Relaxed structures from a DFT study of P on Ge's site at the 90° Shockley partial in Ge (Fd-3m)

They can include metastable forms and reference structures, such as a clean host or a free molecule. Learned potentials proposed many of the starting structures, and made any amorphous part.

The defect in the dipole's cell (Ge575P, charge -1), relaxed in r2SCAN:
576
Lattice="19.6782 -19.7375 0.0104 21.9969 19.7375 -0.0297 0 0 16.0607" pbc="T T T"
Ge 20.506 -16.857 0.024
Ge 22.786 -16.022 0.019
Ge 15.745 -13.554 0.017
Ge 22.693 -13.565 0.011
Ge 18.061 -12.731 0.016
Ge 24.97 -12.702 0.006
Ge 11.009 -10.302 0.018
Ge 18.023 -10.264 0.011
Ge 24.934 -10.264 0
Ge 20.342 -9.447 0.006
Ge 20.368 -6.984 0.004
Ge 15.728 -6.156 0.002
Ge 22.69 -6.163 -0.003
Ge 29.538 -6.247 0.001
Ge 8.609 -6.15 0.013
Ge 29.535 -3.827 0.009
Ge 8.523 -3.672 0.002
Ge 15.83 -3.686 0.001
Ge 22.793 -3.701 -0.006
Ge 36.283 -3.74 0.032
Ge 3.823 -2.883 0.028
Ge 18.202 -2.875 -0.002
Ge 18.518 -0.422 0.004
Ge 38.263 -0.423 0.021
Ge 1.131 0.415 0.045
Ge 35.927 0.407 0.017
Ge 7.675 2.916 -0.003
Ge 21.158 2.871 -0.004
Ge 35.541 2.864 0.009
Ge 14.359 3.022 0.015
Ge 30.664 3.512 0.05
Ge 23.51 3.694 -0.005
Ge 37.846 3.718 -0.002
Ge 16.661 3.772 0
Ge 30.673 6.033 0.022
Ge 16.719 6.21 0.002
Ge 23.614 6.157 -0.004
Ge 33.01 6.929 0
Ge 19.026 7.014 -0.004
Ge 25.96 6.961 -0.002
Ge 25.983 9.431 -0.003
Ge 19.041 9.463 0.002
Ge 28.319 10.243 0.01
Ge 14.447 10.272 0.014
Ge 21.347 10.284 -0.005
Ge 14.412 12.709 0.042
Ge 21.306 12.743 -0.002
Ge 28.288 12.725 -0.001
Ge 16.692 13.55 0.011
Ge 23.614 13.561 -0.005
Ge 23.515 16.022 -0.002
Ge 18.871 16.851 0.01
Ge 31.788 -2.928 0.11
Ge 3.496 -0.417 0.09
Ge 7.949 0.447 0.077
P 31.386 -0.592 0.282
Ge 13.922 0.645 0.273
Ge 11.604 0.651 1.306
Ge 11.044 3.004 1.842
Ge 12.194 -6.084 1.945
Ge 12.229 -3.578 1.877
Ge 24.326 0.396 1.935
Ge 8.717 7.07 1.935
Ge 17.053 -16.843 2.036
Ge 19.346 -16.012 2.033
Ge 19.237 -13.556 2.023
Ge 26.126 -13.527 1.999
Ge 14.55 -12.748 2.027
Ge 21.537 -12.735 2.017
Ge 14.523 -10.266 2.014
Ge 21.495 -10.28 2.011
Ge 28.374 -10.245 1.977
Ge 23.793 -9.452 2.009
Ge 30.69 -9.489 1.997
Ge 9.84 -9.445 2.028
Ge 16.855 -9.441 2.022
Ge 30.669 -7.071 1.999
Ge 16.88 -6.967 2.022
Ge 23.811 -7.006 2.005
Ge 9.841 -6.933 2.015
Ge 19.222 -6.159 2.016
Ge 26.113 -6.197 1.995
Ge 26.192 -3.756 1.99
Ge 5.029 -3.695 2.041
Ge 19.326 -3.693 2.018
Ge 21.673 -2.87 2.004
Ge 28.477 -2.938 2.005
Ge 35.153 -2.902 2.045
Ge 7.35 -2.83 2.048
Ge 14.674 -2.815 1.987
Ge 29.077 -0.558 1.972
Ge 34.81 -0.454 2.032
Ge 21.957 -0.415 1.989
Ge 17.489 0.427 2.035
Ge 39.378 0.431 2.011
Ge 31.962 2.721 2.047
Ge 24.669 2.849 1.988
Ge 4.266 2.885 2.02
Ge 17.721 2.886 2.011
Ge 27.072 3.626 1.979
Ge 34.288 3.642 2.016
Ge 20.045 3.708 2.006
Ge 6.511 3.768 1.983
Ge 13.273 3.901 1.995
Ge 27.136 6.107 1.991
Ge 34.222 6.123 2.007
Ge 20.146 6.167 2.004
Ge 13.298 6.307 2.006
Ge 29.504 6.889 2.03
Ge 15.605 7.048 2.009
Ge 22.469 6.992 2.001
Ge 29.514 9.401 2.013
Ge 15.602 9.478 2.018
Ge 22.497 9.455 2.004
Ge 17.896 10.293 2.008
Ge 24.821 10.273 2.002
Ge 17.852 12.738 2.013
Ge 24.79 12.741 2.005
Ge 20.142 13.564 2.008
Ge 27.113 13.571 2.006
Ge 20.041 16.016 2.008
Ge 22.323 16.849 2.003
Ge 22.021 19.313 2.012
Ge 32.939 -6.21 2.054
Ge 32.902 -3.768 2.106
Ge 15.175 -0.383 2.083
Ge 4.669 0.433 2.098
Ge 7.083 -0.358 2.202
Ge 32.407 0.255 2.261
Ge 11.738 -0.356 3.61
Ge 27.692 0.322 3.816
Ge 11.126 -2.765 3.912
Ge 9.888 3.855 3.863
Ge 9.874 6.279 3.92
Ge 20.517 -16.85 4.043
Ge 22.794 -16.011 4.038
Ge 15.755 -13.555 4.034
Ge 22.691 -13.56 4.026
Ge 18.068 -12.732 4.033
Ge 24.977 -12.731 4.017
Ge 11.007 -10.308 4.033
Ge 18.03 -10.268 4.026
Ge 24.934 -10.288 4.012
Ge 20.348 -9.451 4.021
Ge 27.225 -9.471 3.994
Ge 13.336 -9.427 4.013
Ge 20.374 -6.991 4.018
Ge 27.22 -7.047 4
Ge 13.348 -6.923 3.989
Ge 29.529 -6.316 4.007
Ge 22.691 -6.164 4.012
Ge 8.678 -6.061 4.034
Ge 15.71 -6.127 4.028
Ge 29.531 -3.92 3.98
Ge 22.795 -3.707 4.01
Ge 36.306 -3.736 4.039
Ge 15.784 -3.645 4.035
Ge 8.665 -3.538 4.028
Ge 3.795 -2.892 4.039
Ge 18.178 -2.859 4.027
Ge 25.114 -2.887 3.993
Ge 3.475 -0.425 4.047
Ge 25.364 -0.434 3.965
Ge 38.296 -0.416 4.021
Ge 1.148 0.423 4.03
Ge 20.865 0.418 4.031
Ge 35.963 0.419 3.986
Ge 28.195 2.748 3.994
Ge 14.295 2.911 3.979
Ge 21.169 2.873 4.01
Ge 35.549 2.869 4.021
Ge 7.623 3.016 4.018
Ge 16.607 3.718 4.014
Ge 23.523 3.693 3.994
Ge 37.853 3.721 4.016
Ge 30.676 5.992 4.039
Ge 16.697 6.174 4.014
Ge 23.626 6.161 4.002
Ge 33.008 6.92 4.015
Ge 19.008 6.991 4.01
Ge 25.975 6.968 3.994
Ge 12.161 7.076 4.011
Ge 19.03 9.444 4.01
Ge 26.003 9.448 4.003
Ge 12.149 9.495 4.015
Ge 14.452 10.284 4.022
Ge 21.337 10.272 4.012
Ge 28.344 10.277 4.009
Ge 14.422 12.717 4.039
Ge 21.298 12.73 4.014
Ge 28.336 12.778 4.007
Ge 16.703 13.554 4.02
Ge 23.603 13.551 4.011
Ge 23.496 16.01 4.011
Ge 18.891 16.855 4.018
Ge 31.76 -3.015 4.137
Ge 18.494 -0.404 4.086
Ge 14.033 0.448 4.062
Ge 30.681 3.448 4.064
Ge 8.048 0.626 4.306
Ge 31.283 -0.627 4.43
Ge 10.358 0.64 5.347
Ge 28.944 -0.599 5.669
Ge 10.924 2.982 5.871
Ge 19.237 -13.558 6.044
Ge 26.124 -13.512 6.04
Ge 14.557 -12.738 6.037
Ge 21.538 -12.735 6.038
Ge 14.527 -10.26 6.02
Ge 21.497 -10.277 6.032
Ge 28.382 -10.258 5.996
Ge 30.682 -9.459 6.032
Ge 9.836 -9.45 6.038
Ge 16.86 -9.443 6.03
Ge 23.799 -9.45 6.02
Ge 16.887 -6.974 6.024
Ge 23.818 -7.001 6.02
Ge 30.672 -7.039 6.034
Ge 9.839 -6.943 6.038
Ge 19.227 -6.163 6.024
Ge 26.124 -6.19 6.007
Ge 12.186 -6.091 6.013
Ge 5.011 -3.718 6.035
Ge 19.335 -3.701 6.022
Ge 26.197 -3.75 6.001
Ge 12.215 -3.587 5.988
Ge 28.505 -2.984 5.969
Ge 21.681 -2.872 6.016
Ge 35.163 -2.902 6.036
Ge 7.311 -2.827 6.025
Ge 21.983 -0.42 6.027
Ge 34.931 -0.431 6.001
Ge 24.321 0.415 5.991
Ge 39.418 0.428 6.021
Ge 4.272 2.897 6.036
Ge 17.705 2.881 6.026
Ge 24.656 2.865 6.004
Ge 13.235 3.746 5.996
Ge 20.04 3.702 6.015
Ge 27.043 3.655 5.983
Ge 34.318 3.662 6.041
Ge 6.522 3.791 6.047
Ge 27.124 6.128 6.004
Ge 34.235 6.138 6.023
Ge 13.268 6.192 6.002
Ge 20.143 6.165 6.017
Ge 29.489 6.911 6.016
Ge 8.733 7.047 5.955
Ge 15.57 7.008 6.018
Ge 22.471 6.982 6.011
Ge 22.496 9.445 6.016
Ge 29.507 9.414 6.013
Ge 15.583 9.453 6.027
Ge 17.888 10.264 6.016
Ge 24.821 10.258 6.013
Ge 17.854 12.71 6.016
Ge 24.784 12.726 6.015
Ge 20.141 13.558 6.022
Ge 27.104 13.551 6.014
Ge 20.048 16.014 6.024
Ge 22.334 16.849 6.024
Ge 22.078 19.322 6.029
Ge 17.045 -16.85 6.06
Ge 19.341 -16.018 6.054
Ge 32.966 -6.243 6.071
Ge 32.935 -3.82 6.105
Ge 14.627 -2.812 6.068
Ge 6.801 -0.387 6.135
Ge 4.498 0.429 6.081
Ge 17.315 0.436 6.095
Ge 32.008 2.749 6.106
Ge 14.89 -0.343 6.203
Ge 32.6 0.32 6.314
Ge 10.225 -0.39 7.625
Ge 27.944 0.333 7.8
Ge 10.844 -2.804 7.919
Ge 25.514 -0.43 7.94
Ge 9.891 3.841 7.912
Ge 22.701 -13.557 8.045
Ge 24.978 -12.691 8.039
Ge 11.006 -10.301 8.049
Ge 18.022 -10.266 8.043
Ge 24.947 -10.248 8.031
Ge 13.342 -9.454 8.028
Ge 20.343 -9.446 8.038
Ge 27.247 -9.43 8.003
Ge 13.372 -6.966 8.004
Ge 20.371 -6.983 8.036
Ge 27.263 -6.99 8.015
Ge 15.726 -6.157 8.033
Ge 22.695 -6.16 8.028
Ge 29.568 -6.185 8.032
Ge 8.607 -6.149 8.043
Ge 36.308 -3.784 8.021
Ge 8.521 -3.672 8.034
Ge 15.827 -3.687 8.033
Ge 22.802 -3.699 8.025
Ge 29.596 -3.739 8.027
Ge 18.199 -2.874 8.029
Ge 25.136 -2.874 8.007
Ge 18.518 -0.421 8.037
Ge 38.341 -0.429 8.027
Ge 20.855 0.421 8.013
Ge 36.033 0.382 7.996
Ge 28.215 2.796 7.97
Ge 7.675 2.916 8.029
Ge 21.16 2.874 8.024
Ge 14.36 3.022 8.044
Ge 30.632 3.563 8.032
Ge 23.515 3.695 8.015
Ge 37.833 3.711 8.042
Ge 16.66 3.778 8.029
Ge 30.657 6.066 8.028
Ge 16.717 6.218 8.03
Ge 23.616 6.158 8.022
Ge 9.866 6.263 7.963
Ge 33 6.931 8.022
Ge 12.164 7.038 8.005
Ge 19.026 7.016 8.026
Ge 25.964 6.956 8.018
Ge 25.984 9.428 8.024
Ge 12.155 9.458 8.01
Ge 19.039 9.465 8.03
Ge 28.322 10.234 8.028
Ge 14.452 10.264 8.042
Ge 21.348 10.282 8.026
Ge 21.306 12.739 8.03
Ge 28.289 12.719 8.024
Ge 16.709 13.519 8.021
Ge 23.615 13.558 8.027
Ge 23.516 16.018 8.031
Ge 18.885 16.839 8.029
Ge 20.517 -16.853 8.064
Ge 22.795 -16.015 8.054
Ge 15.74 -13.561 8.051
Ge 18.058 -12.733 8.051
Ge 3.824 -2.885 8.062
Ge 3.509 -0.418 8.136
Ge 1.153 0.418 8.103
Ge 7.946 0.446 8.11
Ge 35.532 2.823 8.051
Ge 14.422 12.696 8.069
Ge 31.907 -2.984 8.156
Ge 13.921 0.644 8.304
Ge 32.465 -0.638 8.641
Ge 11.603 0.65 9.336
Ge 34.75 -0.623 9.799
Ge 12.227 -3.578 9.907
Ge 11.045 3.003 9.872
Ge 26.127 -13.527 10.03
Ge 21.539 -12.73 10.049
Ge 14.5 -10.298 10.045
Ge 21.502 -10.272 10.042
Ge 28.374 -10.248 10.007
Ge 30.685 -9.492 10.023
Ge 23.804 -9.437 10.04
Ge 30.671 -7.074 10.025
Ge 23.829 -6.985 10.035
Ge 9.839 -6.932 10.046
Ge 19.214 -6.167 10.045
Ge 26.137 -6.166 10.023
Ge 12.191 -6.084 9.976
Ge 19.321 -3.698 10.046
Ge 26.227 -3.712 10.021
Ge 35.202 -3.011 10.049
Ge 21.67 -2.872 10.03
Ge 28.54 -2.911 10.048
Ge 14.671 -2.814 10.017
Ge 21.965 -0.416 10.015
Ge 28.778 -0.446 9.954
Ge 24.341 0.403 9.959
Ge 17.723 2.89 10.04
Ge 24.664 2.855 10.016
Ge 34.171 3.528 10.039
Ge 27.062 3.631 10.008
Ge 20.049 3.711 10.037
Ge 6.513 3.768 10.015
Ge 13.274 3.9 10.025
Ge 34.16 6.049 10.028
Ge 27.133 6.113 10.021
Ge 20.147 6.171 10.036
Ge 13.3 6.304 10.036
Ge 15.606 7.049 10.042
Ge 22.473 6.99 10.032
Ge 8.717 7.068 9.966
Ge 29.508 9.408 10.041
Ge 22.498 9.453 10.037
Ge 17.897 10.29 10.041
Ge 24.824 10.267 10.034
Ge 17.851 12.734 10.046
Ge 24.79 12.736 10.038
Ge 20.141 13.559 10.04
Ge 27.114 13.563 10.036
Ge 20.037 16.01 10.039
Ge 22.319 16.845 10.037
Ge 17.048 -16.854 10.069
Ge 19.342 -16.015 10.067
Ge 19.237 -13.557 10.055
Ge 14.504 -12.795 10.055
Ge 16.838 -9.462 10.052
Ge 9.836 -9.443 10.058
Ge 16.87 -6.981 10.052
Ge 32.958 -6.282 10.116
Ge 5.029 -3.701 10.073
Ge 7.349 -2.832 10.081
Ge 15.175 -0.382 10.113
Ge 4.673 0.432 10.14
Ge 17.488 0.431 10.065
Ge 39.358 0.419 10.062
Ge 31.708 2.756 10.117
Ge 4.271 2.884 10.054
Ge 29.497 6.902 10.056
Ge 15.602 9.479 10.053
Ge 22.01 19.309 10.059
Ge 32.942 -3.865 10.16
Ge 7.085 -0.36 10.239
Ge 31.078 0.352 10.37
Ge 11.739 -0.357 11.639
Ge 11.125 -2.765 11.942
Ge 35.713 0.347 11.932
Ge 9.89 3.853 11.893
Ge 9.874 6.276 11.949
Ge 24.978 -12.729 12.047
Ge 24.936 -10.285 12.042
Ge 20.339 -9.46 12.049
Ge 27.227 -9.466 12.022
Ge 13.33 -9.431 12.042
Ge 20.369 -6.997 12.045
Ge 27.223 -7.039 12.031
Ge 13.346 -6.925 12.018
Ge 29.531 -6.307 12.028
Ge 22.687 -6.165 12.04
Ge 29.551 -3.902 12.037
Ge 22.791 -3.707 12.034
Ge 25.111 -2.885 12.024
Ge 25.348 -0.428 12.01
Ge 38.144 -0.434 12.009
Ge 27.671 0.356 11.971
Ge 35.481 2.823 12.026
Ge 14.297 2.911 12.009
Ge 21.173 2.873 12.042
Ge 7.625 3.013 12.048
Ge 16.608 3.719 12.044
Ge 23.528 3.691 12.033
Ge 37.806 3.682 12.031
Ge 16.698 6.175 12.046
Ge 23.628 6.159 12.036
Ge 32.995 6.918 12.044
Ge 19.008 6.995 12.044
Ge 25.979 6.961 12.035
Ge 12.161 7.071 12.039
Ge 19.028 9.45 12.048
Ge 26.004 9.443 12.038
Ge 12.149 9.489 12.041
Ge 21.336 10.273 12.045
Ge 28.344 10.274 12.046
Ge 21.294 12.731 12.049
Ge 28.336 12.775 12.04
Ge 23.6 13.549 12.043
Ge 23.491 16.008 12.044
Ge 18.881 16.853 12.048
Ge 20.517 -16.853 12.072
Ge 22.794 -16.012 12.068
Ge 15.726 -13.586 12.057
Ge 22.692 -13.561 12.056
Ge 18.046 -12.752 12.059
Ge 11.003 -10.309 12.061
Ge 18.018 -10.284 12.053
Ge 8.678 -6.062 12.065
Ge 15.707 -6.129 12.057
Ge 36.309 -3.76 12.09
Ge 15.782 -3.646 12.063
Ge 8.665 -3.54 12.059
Ge 3.791 -2.895 12.071
Ge 18.175 -2.859 12.054
Ge 3.465 -0.429 12.085
Ge 18.497 -0.404 12.112
Ge 1.131 0.419 12.073
Ge 14.033 0.449 12.092
Ge 20.871 0.418 12.06
Ge 28.163 2.79 12.057
Ge 30.647 6.059 12.102
Ge 14.455 10.265 12.071
Ge 14.425 12.691 12.107
Ge 16.7 13.536 12.064
Ge 31.778 -2.993 12.159
Ge 30.606 3.552 12.161
Ge 8.054 0.625 12.338
Ge 31.21 -0.642 12.652
Ge 10.363 0.64 13.378
Ge 28.919 -0.642 13.811
Ge 10.926 2.983 13.902
Ge 14.522 -10.268 14.047
Ge 28.379 -10.262 14.024
Ge 23.791 -9.459 14.049
Ge 23.806 -7.01 14.048
Ge 26.108 -6.202 14.037
Ge 12.187 -6.091 14.042
Ge 26.166 -3.764 14.037
Ge 19.333 -3.703 14.048
Ge 12.216 -3.587 14.017
Ge 28.471 -3.029 14.022
Ge 21.678 -2.874 14.044
Ge 39.301 0.408 14.03
Ge 13.236 3.747 14.027
Ge 20.041 3.701 14.046
Ge 34.223 6.13 14.049
Ge 13.268 6.192 14.033
Ge 20.144 6.164 14.048
Ge 8.732 7.045 13.983
Ge 22.471 6.981 14.044
Ge 22.496 9.445 14.048
Ge 24.821 10.258 14.046
Ge 24.784 12.726 14.046
Ge 27.105 13.55 14.046
Ge 22.006 19.316 14.046
Ge 17.023 -16.86 14.072
Ge 19.325 -16.029 14.073
Ge 19.226 -13.568 14.069
Ge 26.123 -13.514 14.068
Ge 14.548 -12.749 14.063
Ge 21.529 -12.743 14.064
Ge 21.489 -10.286 14.059
Ge 9.837 -9.45 14.071
Ge 30.681 -9.467 14.055
Ge 16.855 -9.448 14.058
Ge 30.661 -7.05 14.059
Ge 16.884 -6.978 14.052
Ge 9.84 -6.943 14.068
Ge 19.224 -6.166 14.052
Ge 32.944 -6.225 14.118
Ge 5.011 -3.719 14.066
Ge 35.145 -2.919 14.086
Ge 7.312 -2.828 14.055
Ge 14.628 -2.812 14.097
Ge 34.847 -0.467 14.079
Ge 21.984 -0.421 14.058
Ge 4.502 0.428 14.108
Ge 17.317 0.435 14.122
Ge 24.324 0.409 14.05
Ge 31.98 2.751 14.148
Ge 4.272 2.896 14.064
Ge 17.707 2.88 14.055
Ge 24.652 2.861 14.052
Ge 27.038 3.65 14.067
Ge 34.298 3.652 14.061
Ge 6.522 3.789 14.075
Ge 27.124 6.125 14.056
Ge 29.482 6.928 14.09
Ge 15.573 7 14.055
Ge 15.586 9.442 14.071
Ge 29.503 9.424 14.064
Ge 17.884 10.271 14.059
Ge 17.846 12.721 14.068
Ge 20.134 13.564 14.056
Ge 20.036 16.023 14.061
Ge 22.323 16.851 14.055
Ge 32.9 -3.79 14.153
Ge 6.804 -0.388 14.164
Ge 14.891 -0.343 14.232
Ge 32.536 0.318 14.439
Ge 10.227 -0.391 15.655
Ge 10.846 -2.805 15.949
Ge 9.891 3.843 15.942
Ge 27.233 -9.452 16.031
Ge 13.374 -6.965 16.032
Ge 27.233 -7.021 16.046
Ge 25.119 -2.877 16.047
Ge 25.525 -0.435 16.003
Ge 27.966 0.254 15.976
Ge 20.853 0.418 16.044
Ge 28.229 2.736 16.035
Ge 9.865 6.265 15.993
Ge 12.163 7.04 16.035
Ge 12.153 9.461 16.04
Ge 13.345 -9.453 16.058
